Relaxed crystal structures

Li3Ir2Si6 (P3m1), relaxed in r2SCAN:
{"group": "P3m1", "cell": {"a": 4.977, "c": 7.824}, "sites": [["Li", "1b", "1/3", "2/3", 0.57], ["Li", "1c", "2/3", "1/3", 0.0571], ["Li", "1c", "2/3", "1/3", 0.4473], ["Ir", "1a", 0, 0, 0.0047], ["Ir", "1a", 0, 0, 0.5032], ["Si", "3d", 0.1711, 0.8289, 0.2509], ["Si", "3d", 0.8298, 0.1702, 0.7571]]}

Na2IrSi3 (P63/mmc), relaxed in PBE:
{"group": "P6_3/mmc", "cell": {"a": 5.253, "c": 8.111}, "sites": [["Na", "4f", "1/3", "2/3", 0.5614], ["Ir", "2a", 0, 0, 0], ["Si", "6h", 0.168, 0.336, 0.25]]}

Na2IrSi3 (P63/mmc), relaxed in r2SCAN:
{"group": "P6_3/mmc", "cell": {"a": 5.21, "c": 8.053}, "sites": [["Na", "4f", "1/3", "2/3", 0.5611], ["Ir", "2a", 0, 0, 0], ["Si", "6h", 0.1678, 0.3356, 0.25]]}

Sr2IrSi5 (Amm2), relaxed in PBE:
{"group": "Amm2", "cell": {"a": 4.205, "b": 4.493, "c": 17.053}, "sites": [["Sr", "2a", 0, 0, 0.108], ["Sr", "2b", 0.5, 0, 0.8978], ["Ir", "2a", 0, 0, 0.3136], ["Si", "2a", 0, 0, 0.456], ["Si", "2b", 0.5, 0, 0.5318], ["Si", "2b", 0.5, 0, 0.6718], ["Si", "2a", 0, 0, 0.7536], ["Si", "2b", 0.5, 0, 0.2483]]}

Sr2IrSi5 (Amm2), relaxed in r2SCAN:
{"group": "Amm2", "cell": {"a": 4.172, "b": 4.492, "c": 17.002}, "sites": [["Sr", "2a", 0, 0, 0.108], ["Sr", "2b", 0.5, 0, 0.8975], ["Ir", "2a", 0, 0, 0.3133], ["Si", "2a", 0, 0, 0.4555], ["Si", "2b", 0.5, 0, 0.5319], ["Si", "2b", 0.5, 0, 0.6716], ["Si", "2a", 0, 0, 0.7535], ["Si", "2b", 0.5, 0, 0.2483]]}

Ba2IrSi5 (Amm2), relaxed in PBE:
{"group": "Amm2", "cell": {"a": 4.282, "b": 4.686, "c": 17.287}, "sites": [["Ba", "2a", 0, 0, 0.108], ["Ba", "2b", 0.5, 0, 0.898], ["Ir", "2a", 0, 0, 0.312], ["Si", "2a", 0, 0, 0.4557], ["Si", "2b", 0.5, 0, 0.5329], ["Si", "2b", 0.5, 0, 0.6748], ["Si", "2a", 0, 0, 0.7538], ["Si", "2b", 0.5, 0, 0.2501]]}

Ba2IrSi5 (Amm2), relaxed in r2SCAN:
{"group": "Amm2", "cell": {"a": 4.251, "b": 4.712, "c": 17.246}, "sites": [["Ba", "2a", 0, 0, 0.108], ["Ba", "2b", 0.5, 0, 0.8984], ["Ir", "2a", 0, 0, 0.3121], ["Si", "2a", 0, 0, 0.4558], ["Si", "2b", 0.5, 0, 0.5334], ["Si", "2b", 0.5, 0, 0.675], ["Si", "2a", 0, 0, 0.7539], ["Si", "2b", 0.5, 0, 0.2506]]}

IrSi3 (P63mc), relaxed in r2SCAN:
{"group": "P6_3mc", "cell": {"a": 4.321, "c": 7.418}, "sites": [["Ir", "2b", "1/3", "2/3", 0.25], ["Si", "2a", 0, 0, 0.2789], ["Si", "2b", "1/3", "2/3", 0.6009], ["Si", "2b", "1/3", "2/3", 0.928]]}
